Relaxed structures from a DFT study of Zn on Ga's site at the As core of the 30° Shockley partial in GaAs (F-43m)

They can include metastable forms and reference structures, such as a clean host or a free molecule. Learned potentials proposed many of the starting structures, and made any amorphous part.

The defect in the dipole's cell (As288Ga287Zn, charge -1), relaxed in r2SCAN:
576
Lattice="21.4436 -19.6645 0.9696 20.3312 19.6645 -0.8532 0 0 16.0337" pbc="T T T"
As 12.494 9.41 -0.36
Ga 28.708 10.254 -0.283
As 17.195 6.134 -0.184
As 24.148 6.119 -0.151
Ga 19.516 6.942 -0.151
Ga 26.455 6.936 -0.204
As 19.488 9.395 -0.163
As 26.422 9.381 -0.207
Ga 14.829 10.217 -0.233
Ga 21.805 10.206 -0.157
As 14.855 12.677 -0.205
As 21.911 2.849 -0.072
Ga 17.259 3.683 -0.119
Ga 24.215 3.669 -0.097
As 21.804 12.661 -0.121
Ga 17.188 13.488 -0.131
Ga 24.117 13.472 -0.149
As 24.145 15.929 -0.075
Ga 22.021 0.397 0.045
As 17.254 15.943 -0.046
Ga 19.586 16.776 -0.019
As 12.971 -0.453 0.14
Ga 15.211 0.415 0.052
Ga 26.859 -2.855 0.237
Ga 12.952 -2.919 0.289
As 29.294 -6.933 0.401
As 31.643 -3.583 0.395
Zn 10.729 -6.337 0.46
Ga 31.623 -6.064 0.495
As 10.767 -3.937 0.474
As 8.405 -7 0.603
Ga 6.114 -2.909 0.72
Ga 34.001 -2.805 0.861
As 6.143 -0.429 0.859
Ga 3.908 0.44 0.966
As 41.227 -0.424 1.099
Ga 38.938 0.412 1.16
As 4.221 2.885 1.204
As 34.163 -0.364 1.279
Ga 6.582 3.69 1.268
As 6.636 6.148 1.37
Ga 34.489 3.752 1.505
As 34.525 6.191 1.534
Ga 8.982 6.933 1.557
Ga 11.328 10.257 1.617
As 11.426 2.813 1.683
As 32.19 2.997 1.674
As 13.688 6.133 1.721
Ga 29.91 7.012 1.672
As 29.896 9.445 1.688
As 9.579 -0.616 1.762
Ga 13.741 3.676 1.796
As 27.625 6.137 1.791
Ga 16.017 6.947 1.805
As 16 9.403 1.785
As 22.959 9.387 1.844
Ga 18.326 10.213 1.839
Ga 25.27 10.202 1.803
As 25.256 12.652 1.842
As 18.431 2.855 1.91
As 25.382 2.857 1.911
Ga 20.743 3.67 1.92
Ga 27.68 3.683 1.85
As 20.678 6.122 1.862
Ga 22.991 6.936 1.853
As 18.339 12.669 1.876
Ga 20.661 13.485 1.894
As 23.217 -0.42 2.048
As 30.042 -0.406 1.955
Ga 25.517 0.404 2.009
As 20.713 15.942 1.977
Ga 23.033 16.77 1.957
As 16.274 -0.419 2.112
Ga 11.762 0.395 2.071
Ga 18.57 0.405 2.069
As 18.732 -16.789 2.208
Ga 21.043 -15.958 2.176
As 21.041 -3.686 2.19
Ga 16.396 -2.876 2.216
Ga 23.352 -2.871 2.192
As 21.107 -13.502 2.251
Ga 16.496 -12.665 2.312
Ga 23.426 -12.684 2.262
As 16.499 -10.217 2.333
As 23.449 -10.227 2.289
Ga 18.806 -9.405 2.291
Ga 25.773 -9.412 2.333
As 18.787 -6.953 2.273
As 25.767 -6.955 2.306
Ga 21.096 -6.14 2.257
As 14.11 -3.712 2.3
As 28.051 -3.676 2.284
Ga 30.372 -2.818 2.321
Ga 14.128 -6.174 2.363
Ga 28.092 -6.132 2.378
Ga 9.579 -3.019 2.375
Ga 32.17 0.657 2.376
As 30.449 -10.255 2.484
Ga 11.882 -9.408 2.479
As 11.849 -6.989 2.48
As 32.793 -6.931 2.535
Ga 7.234 -6.219 2.59
As 7.266 -3.766 2.666
Ga 7.5 0.416 2.743
Ga 35.135 -6.148 2.757
As 35.192 -3.691 2.843
Ga 37.549 -2.889 2.937
As 2.837 -0.427 2.975
Ga 0.554 0.418 3.036
As 37.792 -0.436 3.146
Ga 35.509 0.368 3.243
As 7.795 2.831 3.261
As 35.617 2.856 3.459
Ga 10.169 3.589 3.608
As 10.163 6.075 3.594
Ga 33.382 6.989 3.563
As 12.494 9.408 3.65
Ga 31.085 3.851 3.69
As 31.051 6.264 3.678
Ga 12.492 6.933 3.699
Ga 28.744 10.231 3.712
As 14.925 2.852 3.844
As 28.842 2.863 3.842
As 17.188 6.125 3.826
Ga 26.467 6.952 3.799
As 19.489 9.393 3.845
As 26.436 9.402 3.797
Ga 14.826 10.222 3.777
As 14.846 12.684 3.807
As 21.916 2.853 3.934
Ga 17.25 3.67 3.894
Ga 24.219 3.672 3.909
As 24.16 6.126 3.855
Ga 19.511 6.938 3.859
Ga 21.808 10.209 3.852
As 21.814 12.666 3.888
Ga 17.18 13.488 3.883
Ga 24.13 13.484 3.859
As 24.188 15.944 3.93
Ga 22.058 0.402 4.042
Ga 28.913 0.384 3.98
As 17.236 15.944 3.974
Ga 19.566 16.773 3.995
As 19.764 -0.419 4.063
As 26.627 -0.42 4.057
Ga 15.051 0.405 4.085
As 22.186 -16.784 4.173
Ga 17.579 -15.963 4.23
Ga 24.515 -15.953 4.185
As 17.576 -3.693 4.216
As 24.53 -3.691 4.22
Ga 19.874 -2.871 4.185
As 12.73 -0.441 4.194
As 17.64 -13.505 4.297
As 24.585 -13.497 4.269
Ga 19.949 -12.683 4.264
Ga 26.916 -12.683 4.333
As 19.965 -10.227 4.291
Ga 22.28 -9.41 4.29
As 15.334 -6.964 4.341
As 22.266 -6.956 4.271
Ga 17.631 -6.146 4.283
Ga 24.585 -6.144 4.295
Ga 12.935 -2.896 4.292
Ga 26.847 -2.864 4.253
As 13.052 -10.248 4.439
As 26.95 -10.221 4.351
Ga 15.347 -9.411 4.353
As 29.298 -6.93 4.409
As 31.66 -3.581 4.4
Ga 29.284 -9.404 4.46
Ga 10.694 -6.16 4.468
Ga 31.629 -6.063 4.501
As 10.634 -3.672 4.489
As 8.389 -6.988 4.595
Ga 6.184 -2.91 4.71
As 6.421 -0.441 4.814
Ga 34.041 -2.843 4.854
Ga 4.097 0.413 4.937
Ga 32.256 0.651 4.86
As 41.156 -0.426 5.129
Ga 38.869 0.414 5.202
As 4.251 2.872 5.203
As 34.381 -0.431 5.274
Ga 6.598 3.678 5.262
As 6.647 6.14 5.367
Ga 34.513 3.751 5.486
As 34.538 6.188 5.545
As 32.229 2.975 5.638
Ga 8.986 6.932 5.559
Ga 11.327 10.259 5.625
As 11.384 2.784 5.713
As 13.676 6.113 5.734
Ga 29.906 7.01 5.709
As 29.892 9.445 5.712
Ga 13.721 3.648 5.814
Ga 27.671 3.687 5.828
As 27.619 6.141 5.799
Ga 16.008 6.935 5.814
As 15.996 9.395 5.791
Ga 18.324 10.207 5.846
Ga 25.274 10.198 5.813
As 25.262 12.647 5.85
As 30.243 -0.349 5.948
As 18.437 2.856 5.916
As 25.375 2.857 5.92
Ga 20.748 3.67 5.927
As 20.682 6.123 5.869
Ga 22.995 6.935 5.858
As 22.962 9.387 5.851
As 18.342 12.664 5.88
Ga 20.663 13.485 5.898
Ga 23.04 16.778 5.95
Ga 18.589 0.405 6.041
Ga 25.481 0.404 6.047
As 20.721 15.942 5.975
As 16.299 -0.425 6.059
As 23.191 -0.422 6.075
As 18.718 -16.788 6.22
Ga 21.034 -15.956 6.187
As 21.039 -3.688 6.205
Ga 16.406 -2.879 6.209
Ga 23.349 -2.872 6.204
As 21.103 -13.501 6.261
Ga 16.505 -12.667 6.319
Ga 23.422 -12.676 6.272
As 16.507 -10.219 6.347
As 23.451 -10.22 6.297
Ga 18.812 -9.406 6.303
Ga 25.776 -9.405 6.344
As 18.792 -6.954 6.289
As 25.776 -6.946 6.314
Ga 14.161 -6.169 6.343
Ga 21.1 -6.141 6.271
As 14.116 -3.714 6.282
As 28.075 -3.657 6.289
Ga 30.401 -2.781 6.319
Ga 11.625 0.378 6.269
Ga 11.882 -9.444 6.439
As 11.864 -7.005 6.439
Ga 28.104 -6.118 6.384
As 30.45 -10.256 6.49
As 32.789 -6.93 6.546
Ga 7.239 -6.219 6.625
Ga 9.532 -3.018 6.615
As 7.23 -3.776 6.712
Ga 35.13 -6.146 6.777
As 35.176 -3.687 6.879
As 2.875 -0.418 6.913
Ga 7.355 0.43 6.944
Ga 37.529 -2.878 6.958
Ga 0.586 0.419 6.992
As 37.709 -0.419 7.202
As 9.519 -0.622 7.254
Ga 35.414 0.442 7.334
As 7.759 2.852 7.288
As 35.603 2.898 7.481
Ga 10.149 3.602 7.631
As 10.154 6.084 7.605
Ga 33.375 6.994 7.567
Ga 31.087 3.732 7.676
As 31.072 6.183 7.678
Ga 12.487 6.935 7.708
As 12.493 9.409 7.656
Ga 28.73 10.226 7.731
As 28.814 2.887 7.84
As 17.195 6.132 7.833
Ga 26.46 6.939 7.813
As 26.43 9.39 7.809
Ga 14.828 10.216 7.784
As 14.854 12.677 7.812
Ga 29 0.444 7.913
As 14.946 2.85 7.851
As 21.912 2.851 7.945
Ga 17.258 3.68 7.898
Ga 24.218 3.672 7.919
As 24.153 6.123 7.866
Ga 19.516 6.941 7.866
As 19.489 9.394 7.854
Ga 21.808 10.207 7.86
As 21.808 12.661 7.895
Ga 17.187 13.487 7.885
Ga 24.121 13.475 7.867
As 24.142 15.93 7.942
As 26.699 -0.408 8.033
As 17.254 15.943 7.971
Ga 19.586 16.776 7.998
As 19.722 -0.417 8.082
Ga 15.211 0.409 8.069
Ga 22.023 0.399 8.062
As 22.194 -16.785 8.172
Ga 17.581 -15.96 8.247
Ga 24.523 -15.956 8.182
As 17.559 -3.688 8.228
As 24.541 -3.683 8.226
Ga 19.862 -2.869 8.195
As 12.967 -0.462 8.158
As 17.641 -13.504 8.31
As 24.588 -13.5 8.269
Ga 19.951 -12.683 8.275
Ga 26.922 -12.693 8.335
As 19.972 -10.227 8.301
Ga 22.286 -9.408 8.3
As 22.276 -6.954 8.279
Ga 17.619 -6.143 8.289
Ga 24.593 -6.138 8.302
Ga 12.987 -2.927 8.304
Ga 26.86 -2.855 8.254
As 13.031 -10.224 8.445
As 26.951 -10.229 8.358
Ga 15.339 -9.413 8.36
As 15.315 -6.962 8.35
As 29.294 -6.934 8.418
As 31.643 -3.583 8.412
Ga 29.283 -9.408 8.467
Ga 10.737 -6.313 8.485
Ga 31.623 -6.064 8.512
As 10.757 -3.901 8.492
As 8.394 -7.006 8.613
Ga 6.109 -2.907 8.736
Ga 34 -2.806 8.878
As 6.145 -0.43 8.875
Ga 3.908 0.44 8.983
As 41.227 -0.424 9.116
Ga 38.938 0.411 9.177
As 4.222 2.884 9.221
As 34.163 -0.365 9.296
Ga 6.584 3.686 9.285
As 6.637 6.145 9.386
Ga 34.491 3.746 9.522
As 34.53 6.184 9.551
Ga 8.982 6.932 9.573
Ga 11.327 10.256 9.634
As 11.426 2.806 9.699
As 32.191 2.996 9.692
As 13.688 6.13 9.738
Ga 29.912 7.001 9.691
As 29.894 9.438 9.715
As 9.584 -0.629 9.781
Ga 13.741 3.673 9.814
As 27.624 6.137 9.809
Ga 16.016 6.945 9.822
As 16 9.402 9.802
Ga 25.276 10.202 9.824
As 18.431 2.856 9.927
As 25.383 2.857 9.928
Ga 20.744 3.671 9.937
Ga 27.68 3.683 9.868
As 20.68 6.123 9.879
Ga 22.994 6.937 9.871
As 22.963 9.389 9.86
Ga 18.326 10.213 9.855
As 18.339 12.669 9.891
As 25.267 12.653 9.854
Ga 20.66 13.486 9.91
As 30.042 -0.406 9.972
Ga 25.518 0.405 10.026
As 20.713 15.942 9.994
Ga 23.032 16.771 9.976
As 16.275 -0.419 10.131
As 23.218 -0.419 10.065
Ga 11.765 0.39 10.094
Ga 18.571 0.406 10.086
As 18.732 -16.79 10.226
Ga 21.043 -15.958 10.193
As 21.042 -3.686 10.208
Ga 16.405 -2.874 10.235
Ga 23.353 -2.87 10.209
As 21.108 -13.503 10.269
Ga 16.5 -12.67 10.328
Ga 23.427 -12.684 10.279
As 23.45 -10.227 10.307
Ga 18.812 -9.407 10.307
As 18.794 -6.954 10.289
As 25.768 -6.955 10.324
Ga 21.102 -6.139 10.273
As 14.114 -3.708 10.326
As 28.052 -3.676 10.302
Ga 30.372 -2.818 10.338
As 16.505 -10.222 10.351
Ga 25.774 -9.412 10.35
Ga 14.157 -6.165 10.368
Ga 28.092 -6.132 10.395
Ga 9.565 -3.02 10.433
Ga 32.17 0.657 10.394
As 30.448 -10.256 10.501
Ga 11.883 -9.441 10.483
As 11.863 -7 10.507
As 32.792 -6.932 10.552
Ga 7.245 -6.207 10.642
As 7.255 -3.76 10.688
Ga 35.135 -6.148 10.774
Ga 7.498 0.409 10.764
As 35.191 -3.691 10.86
Ga 37.548 -2.889 10.954
As 2.837 -0.426 10.992
Ga 0.553 0.419 11.053
As 37.791 -0.436 11.163
Ga 35.509 0.368 11.261
As 7.797 2.827 11.278
As 35.617 2.856 11.478
Ga 10.171 3.587 11.626
As 10.163 6.074 11.61
Ga 33.383 6.989 11.574
Ga 31.085 3.852 11.708
As 31.052 6.265 11.699
Ga 12.492 6.932 11.716
As 12.493 9.408 11.666
Ga 28.745 10.232 11.745
As 17.188 6.125 11.843
Ga 26.467 6.953 11.82
As 26.436 9.402 11.818
Ga 14.826 10.222 11.793
As 14.846 12.684 11.823
As 14.925 2.852 11.862
As 28.842 2.864 11.86
Ga 17.25 3.67 11.911
Ga 24.219 3.673 11.926
As 24.161 6.126 11.872
Ga 19.511 6.938 11.875
As 19.489 9.393 11.861
Ga 21.808 10.209 11.868
As 21.814 12.666 11.9
Ga 17.18 13.488 11.899
Ga 24.13 13.484 11.874
As 24.187 15.944 11.947
Ga 28.913 0.384 11.996
As 21.917 2.854 11.951
As 17.236 15.944 11.991
Ga 19.566 16.774 12.012
As 19.765 -0.419 12.081
As 26.627 -0.42 12.074
Ga 15.051 0.405 12.106
Ga 22.058 0.403 12.059
As 22.186 -16.783 12.19
Ga 17.579 -15.963 12.248
Ga 24.515 -15.953 12.202
As 17.575 -3.692 12.236
As 24.53 -3.691 12.237
Ga 19.874 -2.871 12.202
As 12.729 -0.44 12.217
As 17.64 -13.505 12.316
As 24.585 -13.497 12.286
Ga 19.949 -12.683 12.281
Ga 26.916 -12.683 12.349
As 19.965 -10.227 12.31
Ga 22.28 -9.41 12.307
As 22.265 -6.956 12.289
Ga 17.633 -6.145 12.293
Ga 24.584 -6.144 12.312
Ga 12.936 -2.895 12.325
Ga 26.847 -2.864 12.27
As 26.95 -10.221 12.368
Ga 15.348 -9.412 12.365
As 15.337 -6.964 12.353
As 29.298 -6.93 12.426
As 31.66 -3.581 12.417
As 13.054 -10.248 12.451
Ga 29.284 -9.404 12.477
Ga 10.695 -6.161 12.518
Ga 31.629 -6.063 12.518
As 10.636 -3.672 12.524
As 8.39 -6.988 12.633
Ga 6.182 -2.909 12.748
As 6.419 -0.44 12.836
Ga 34.041 -2.843 12.871
Ga 32.256 0.653 12.878
Ga 4.096 0.413 12.955
As 41.155 -0.425 13.145
Ga 38.868 0.415 13.219
As 4.251 2.873 13.22
As 34.38 -0.43 13.292
Ga 6.598 3.678 13.278
As 6.647 6.141 13.382
Ga 34.511 3.757 13.502
As 34.534 6.195 13.563
Ga 8.987 6.932 13.575
Ga 11.328 10.259 13.642
As 11.384 2.788 13.73
As 32.228 2.977 13.656
Ga 29.905 7.023 13.729
As 29.895 9.455 13.741
Ga 13.721 3.651 13.831
Ga 27.671 3.689 13.846
As 13.676 6.115 13.751
As 27.62 6.142 13.817
Ga 16.008 6.937 13.83
As 15.997 9.396 13.807
Ga 25.27 10.198 13.834
As 18.436 2.856 13.933
As 25.375 2.857 13.937
Ga 20.747 3.67 13.944
As 20.68 6.122 13.885
Ga 22.993 6.935 13.876
As 22.959 9.386 13.868
Ga 18.325 10.208 13.862
As 25.25 12.647 13.863
As 18.342 12.664 13.896
Ga 20.664 13.485 13.914
As 30.243 -0.348 13.965
As 20.721 15.941 13.991
Ga 23.04 16.776 13.969
As 16.299 -0.424 14.077
As 23.191 -0.423 14.092
Ga 18.588 0.405 14.058
Ga 25.481 0.404 14.064
As 18.717 -16.787 14.238
Ga 21.033 -15.955 14.205
As 21.037 -3.688 14.223
Ga 16.397 -2.88 14.228
Ga 23.347 -2.873 14.221
As 21.102 -13.5 14.278
Ga 16.502 -12.662 14.335
Ga 23.421 -12.676 14.289
As 23.45 -10.22 14.315
Ga 18.807 -9.404 14.319
As 18.785 -6.952 14.307
As 25.775 -6.946 14.332
Ga 14.139 -6.178 14.348
Ga 21.094 -6.141 14.287
As 14.112 -3.716 14.31
As 28.075 -3.657 14.306
Ga 30.401 -2.781 14.336
Ga 11.622 0.384 14.292
As 16.5 -10.214 14.366
Ga 11.885 -9.412 14.444
Ga 25.776 -9.405 14.36
Ga 28.103 -6.118 14.401
As 30.45 -10.256 14.507
As 11.864 -6.994 14.463
As 32.789 -6.93 14.563
Ga 7.231 -6.231 14.681
As 7.238 -3.781 14.735
Ga 9.546 -3.015 14.671
Ga 35.13 -6.145 14.794
As 35.176 -3.687 14.896
As 2.874 -0.419 14.931
Ga 37.529 -2.877 14.975
Ga 0.586 0.419 15.008
Ga 7.353 0.437 14.966
As 37.708 -0.418 15.219
As 9.514 -0.609 15.273
As 7.757 2.859 15.306
Ga 35.413 0.446 15.351
As 35.601 2.902 15.498
Ga 10.148 3.606 15.648
As 10.154 6.086 15.622
Ga 33.37 7.012 15.585
Ga 31.086 3.737 15.692
As 31.071 6.187 15.695
Ga 12.488 6.936 15.725
Ga 28.999 0.445 15.93
As 14.948 2.855 15.868
As 28.814 2.888 15.857
As 19.72 -0.418 16.098
As 26.699 -0.408 16.05
As 22.194 -16.784 16.189
Ga 24.523 -15.956 16.2
As 17.556 -3.689 16.245
As 24.54 -3.683 16.243
Ga 19.858 -2.871 16.212
Ga 17.579 -15.956 16.264
As 17.638 -13.5 16.327
As 24.588 -13.499 16.285
Ga 19.948 -12.681 16.292
As 19.967 -10.225 16.318
Ga 22.282 -9.408 16.317
As 22.271 -6.953 16.296
Ga 17.603 -6.144 16.308
Ga 24.59 -6.138 16.319
Ga 26.922 -12.693 16.351
As 26.951 -10.228 16.374
Ga 15.325 -9.403 16.377
As 15.299 -6.954 16.369
As 13.018 -10.209 16.463
Ga 29.283 -9.407 16.484
